Relaxed surfaces of CoAl2 (Fd-3m)

Miller indices refer to the conventional cell with roughly a = 10.9 Å. A slab's termination, or an adsorbate's site, needn't be the most stable one. Unless it was free, the lattice is the bulk crystal's, which may come from another functional.

A (110) slab (48 Al and 24 Co atoms), relaxed in r2SCAN with the first 38 atoms held:
72
Lattice="7.6205 0 0 0 10.777 0 0 0 24.0262" pbc="T T F"
Co 1.905 0.328 5.923
Co 5.715 10.449 5.923
Al 1.905 2.676 5.981
Al 4.223 4.105 6.005
Al 7.208 4.105 6.005
Al 0.413 6.672 6.005
Al 3.397 6.672 6.005
Al 5.715 8.101 5.981
Al 4.182 1.328 6.521
Al 7.248 1.328 6.521
Al 0.372 9.449 6.521
Al 3.438 9.449 6.521
Co 1.905 4.918 6.752
Co 5.715 5.859 6.752
Al 1.905 0.835 8.138
Co 0.507 3.01 8.081
Co 3.303 3.01 8.081
Co 4.318 7.767 8.081
Co 7.113 7.767 8.081
Al 5.715 9.942 8.138
Al 5.715 3.469 8.205
Al 0 5.388 8.208
Al 3.81 5.388 8.208
Al 1.905 7.308 8.205
Co 1.905 5.049 9.57
Co 5.715 5.728 9.57
Al 4.196 1.347 9.665
Al 7.234 1.347 9.665
Al 0.386 9.43 9.665
Al 3.424 9.43 9.665
Al 1.905 2.694 10.051
Al 5.715 8.083 10.051
Al 4.196 4.041 10.437
Al 7.234 4.041 10.437
Al 0.386 6.736 10.437
Al 3.424 6.736 10.437
Co 1.905 0.34 10.532
Co 5.715 10.437 10.532
Co 0.467 2.362 11.939
Co 3.343 2.362 11.939
Al 1.905 4.628 11.946
Al 5.715 6.149 11.946
Co 4.277 8.415 11.939
Co 7.153 8.415 11.939
Al 0 0 11.985
Al 3.81 0 11.985
Al 5.715 1.879 11.958
Al 1.905 8.898 11.958
Co 1.905 0.374 13.409
Co 5.715 10.403 13.409
Al 4.198 4.05 13.49
Al 7.233 4.05 13.49
Al 0.387 6.727 13.49
Al 3.423 6.727 13.49
Al 1.905 2.73 13.755
Al 5.715 8.047 13.755
Al 4.225 1.337 14.314
Al 7.206 1.337 14.314
Al 0.414 9.44 14.314
Al 3.396 9.44 14.314
Co 1.905 5.04 14.362
Co 5.715 5.737 14.362
Co 0.525 3.128 15.606
Co 3.285 3.128 15.606
Co 4.335 7.649 15.606
Co 7.096 7.649 15.606
Al 1.905 1.134 15.786
Al 5.715 3.334 15.757
Al 1.905 7.443 15.757
Al 5.715 9.643 15.786
Al 0 5.388 15.903
Al 3.81 5.388 15.903

A (110) slab (48 Al and 24 Co atoms), relaxed in r2SCAN with the first 34 atoms held:
72
Lattice="7.6205 0 0 0 10.777 0 0 0 24.0262" pbc="T T F"
Al 0 5.388 5.617
Al 3.81 5.388 5.617
Al 1.905 1.119 5.738
Al 5.715 9.658 5.738
Al 5.715 3.328 5.76
Al 1.905 7.449 5.76
Co 0.52 3.121 5.908
Co 3.29 3.121 5.908
Co 4.331 7.656 5.908
Co 7.1 7.656 5.908
Al 4.223 1.334 7.219
Al 7.208 1.334 7.219
Co 1.905 5.037 7.158
Co 5.715 5.74 7.158
Al 0.412 9.443 7.219
Al 3.398 9.443 7.219
Al 1.905 2.725 7.748
Al 5.715 8.052 7.748
Al 4.198 4.049 8.025
Al 7.233 4.049 8.025
Al 0.388 6.728 8.025
Al 3.422 6.728 8.025
Co 1.905 0.374 8.13
Co 5.715 10.403 8.13
Al 0 0 9.57
Al 3.81 0 9.57
Al 5.715 1.893 9.57
Co 0.481 2.354 9.57
Co 3.33 2.354 9.57
Al 1.905 4.587 9.57
Al 5.715 6.19 9.57
Co 4.291 8.423 9.57
Co 7.14 8.423 9.57
Al 1.905 8.884 9.57
Co 1.905 0.348 11.007
Co 5.715 10.429 11.007
Al 4.201 4.038 11.06
Al 7.229 4.038 11.06
Al 0.391 6.739 11.06
Al 3.419 6.739 11.06
Al 1.905 2.699 11.489
Al 5.715 8.078 11.489
Al 4.203 1.357 11.868
Al 7.228 1.357 11.868
Co 1.905 5.047 11.943
Co 5.715 5.73 11.943
Al 0.392 9.42 11.868
Al 3.418 9.42 11.868
Al 5.715 3.472 13.307
Al 0 5.388 13.3
Al 3.81 5.388 13.3
Al 1.905 7.305 13.307
Al 1.905 0.835 13.395
Al 5.715 9.942 13.395
Co 0.506 3.011 13.451
Co 3.304 3.011 13.451
Co 4.316 7.766 13.451
Co 7.114 7.766 13.451
Co 1.905 4.917 14.763
Co 5.715 5.86 14.763
Al 4.183 1.328 15.01
Al 7.248 1.328 15.01
Al 0.372 9.449 15.01
Al 3.438 9.449 15.01
Al 1.905 2.677 15.545
Al 4.225 4.108 15.51
Al 7.206 4.108 15.51
Al 0.415 6.669 15.51
Al 3.395 6.669 15.51
Al 5.715 8.1 15.545
Co 1.905 0.329 15.611
Co 5.715 10.448 15.611

A (110) slab with O added as an adsorbate (48 Al, 24 Co and 1 O atoms), relaxed in r2SCAN with the first 34 atoms held:
73
Lattice="7.6205 0 0 0 10.777 0 0 0 24.0262" pbc="T T F"
Al 0 5.388 5.617
Al 3.81 5.388 5.617
Al 1.905 1.119 5.738
Al 5.715 9.658 5.738
Al 5.715 3.328 5.76
Al 1.905 7.449 5.76
Co 0.52 3.121 5.908
Co 3.29 3.121 5.908
Co 4.331 7.656 5.908
Co 7.1 7.656 5.908
Al 4.223 1.334 7.219
Al 7.208 1.334 7.219
Co 1.905 5.037 7.158
Co 5.715 5.74 7.158
Al 0.412 9.443 7.219
Al 3.398 9.443 7.219
Al 1.905 2.725 7.748
Al 5.715 8.052 7.748
Al 4.198 4.049 8.025
Al 7.233 4.049 8.025
Al 0.388 6.728 8.025
Al 3.422 6.728 8.025
Co 1.905 0.374 8.13
Co 5.715 10.403 8.13
Al 0 0 9.57
Al 3.81 0 9.57
Al 5.715 1.893 9.57
Co 0.481 2.354 9.57
Co 3.33 2.354 9.57
Al 1.905 4.587 9.57
Al 5.715 6.19 9.57
Co 4.291 8.423 9.57
Co 7.14 8.423 9.57
Al 1.905 8.884 9.57
Co 1.906 0.346 11.012
Co 5.713 10.428 11.008
Al 4.206 4.028 11.074
Al 7.228 4.035 11.07
Al 0.389 6.736 11.062
Al 3.425 6.735 11.056
Al 1.903 2.696 11.477
Al 5.721 8.072 11.487
Al 4.19 1.349 11.875
Al 7.22 1.362 11.86
Co 1.908 5.046 11.938
Al 0.399 9.417 11.875
Al 3.414 9.409 11.86
Co 5.724 5.723 11.953
Al 3.827 5.397 13.296
Al 7.617 5.384 13.317
Al 1.909 7.3 13.294
Al 1.856 0.87 13.417
Co 0.509 3.015 13.422
Co 3.279 3.031 13.428
Al 5.721 3.457 13.365
Co 4.33 7.767 13.444
Al 5.713 9.933 13.383
Co 7.117 7.771 13.46
Co 1.921 4.933 14.703
Co 5.712 5.846 14.806
Al 4.166 1.357 14.985
Al 3.438 9.413 14.972
Al 0.345 9.505 15.038
Al 7.177 1.407 15.181
Al 4.158 4.128 15.515
Al 0.454 6.703 15.512
Al 3.39 6.677 15.513
Co 2.007 0.297 15.599
Al 1.834 2.709 15.599
Al 7.237 4.172 15.589
Al 5.724 8.089 15.563
Co 5.659 10.444 15.587
O 0.127 2.67 16.433

A (110) slab with O added as an adsorbate (48 Al, 24 Co and 1 O atoms), relaxed in r2SCAN with the first 34 atoms held:
73
Lattice="7.6205 0 0 0 10.777 0 0 0 24.0262" pbc="T T F"
Al 0 5.388 5.617
Al 3.81 5.388 5.617
Al 1.905 1.119 5.738
Al 5.715 9.658 5.738
Al 5.715 3.328 5.76
Al 1.905 7.449 5.76
Co 0.52 3.121 5.908
Co 3.29 3.121 5.908
Co 4.331 7.656 5.908
Co 7.1 7.656 5.908
Al 4.223 1.334 7.219
Al 7.208 1.334 7.219
Co 1.905 5.037 7.158
Co 5.715 5.74 7.158
Al 0.412 9.443 7.219
Al 3.398 9.443 7.219
Al 1.905 2.725 7.748
Al 5.715 8.052 7.748
Al 4.198 4.049 8.025
Al 7.233 4.049 8.025
Al 0.388 6.728 8.025
Al 3.422 6.728 8.025
Co 1.905 0.374 8.13
Co 5.715 10.403 8.13
Al 0 0 9.57
Al 3.81 0 9.57
Al 5.715 1.893 9.57
Co 0.481 2.354 9.57
Co 3.33 2.354 9.57
Al 1.905 4.587 9.57
Al 5.715 6.19 9.57
Co 4.291 8.423 9.57
Co 7.14 8.423 9.57
Al 1.905 8.884 9.57
Co 1.897 0.352 10.999
Al 4.202 4.039 11.045
Al 7.248 4.059 11.023
Co 5.713 10.424 11.004
Al 0.401 6.749 11.071
Al 3.433 6.736 11.079
Al 1.906 2.701 11.518
Al 5.714 8.074 11.486
Al 4.187 1.349 11.868
Al 7.214 1.381 11.857
Co 5.73 5.725 11.946
Al 0.384 9.426 11.866
Al 3.406 9.414 11.859
Co 1.931 5.046 11.957
Al 5.763 3.468 13.211
Al 3.834 5.336 13.336
Al 0.027 5.369 13.3
Al 1.926 7.292 13.333
Al 1.816 0.817 13.382
Co 7.124 7.765 13.442
Al 5.675 9.932 13.368
Co 0.513 2.983 13.526
Co 3.352 2.982 13.51
Co 4.308 7.757 13.455
Co 5.737 5.904 14.674
Co 1.906 4.892 14.785
Al 4.074 1.157 14.904
Al 0.302 9.497 14.976
Al 3.346 9.356 15.066
Al 6.965 1.541 15.288
Al 1.95 2.666 15.538
Al 4.545 3.946 15.534
Al 0.449 6.695 15.506
Co 1.835 0.333 15.598
Al 7.226 4.209 15.553
Al 3.459 6.544 15.555
Al 5.705 8.055 15.577
Co 5.662 10.376 15.565
O 6.058 3 16.226

A (110) slab with O added as an adsorbate (48 Al, 24 Co and 1 O atoms), relaxed in r2SCAN with the first 34 atoms held:
73
Lattice="7.6205 0 0 0 10.777 0 0 0 24.0262" pbc="T T F"
Al 0 5.388 5.617
Al 3.81 5.388 5.617
Al 1.905 1.119 5.738
Al 5.715 9.658 5.738
Al 5.715 3.328 5.76
Al 1.905 7.449 5.76
Co 0.52 3.121 5.908
Co 3.29 3.121 5.908
Co 4.331 7.656 5.908
Co 7.1 7.656 5.908
Al 4.223 1.334 7.219
Al 7.208 1.334 7.219
Co 1.905 5.037 7.158
Co 5.715 5.74 7.158
Al 0.412 9.443 7.219
Al 3.398 9.443 7.219
Al 1.905 2.725 7.748
Al 5.715 8.052 7.748
Al 4.198 4.049 8.025
Al 7.233 4.049 8.025
Al 0.388 6.728 8.025
Al 3.422 6.728 8.025
Co 1.905 0.374 8.13
Co 5.715 10.403 8.13
Al 0 0 9.57
Al 3.81 0 9.57
Al 5.715 1.893 9.57
Co 0.481 2.354 9.57
Co 3.33 2.354 9.57
Al 1.905 4.587 9.57
Al 5.715 6.19 9.57
Co 4.291 8.423 9.57
Co 7.14 8.423 9.57
Al 1.905 8.884 9.57
Co 1.905 0.351 11.003
Al 0.392 6.737 11.047
Al 3.418 6.737 11.047
Co 5.715 10.424 10.989
Al 4.195 4.041 11.077
Al 7.235 4.041 11.077
Al 1.905 2.705 11.477
Al 5.715 8.077 11.52
Al 4.204 1.354 11.857
Al 7.226 1.354 11.857
Co 1.905 5.054 11.948
Al 0.39 9.413 11.863
Al 3.42 9.413 11.863
Co 5.715 5.735 11.958
Al 5.715 3.491 13.331
Al 3.819 5.438 13.325
Al 7.612 5.438 13.325
Al 1.905 7.306 13.285
Al 1.905 0.861 13.369
Co 0.487 3.021 13.42
Co 3.324 3.021 13.42
Al 5.715 9.969 13.365
Co 4.298 7.795 13.535
Co 7.132 7.795 13.535
Co 1.905 4.826 14.6
Co 5.715 5.899 14.815
Al 4.2 1.376 14.992
Al 7.23 1.376 14.992
Al 0.37 9.518 14.974
Al 3.44 9.518 14.974
Al 4.199 4.151 15.519
Al 7.232 4.151 15.519
Co 1.905 0.376 15.569
Al 1.905 2.705 15.558
Al 0.554 6.666 15.612
Al 3.256 6.666 15.612
Al 5.715 8.126 15.556
Co 5.715 10.472 15.578
O 1.905 7.402 16.479
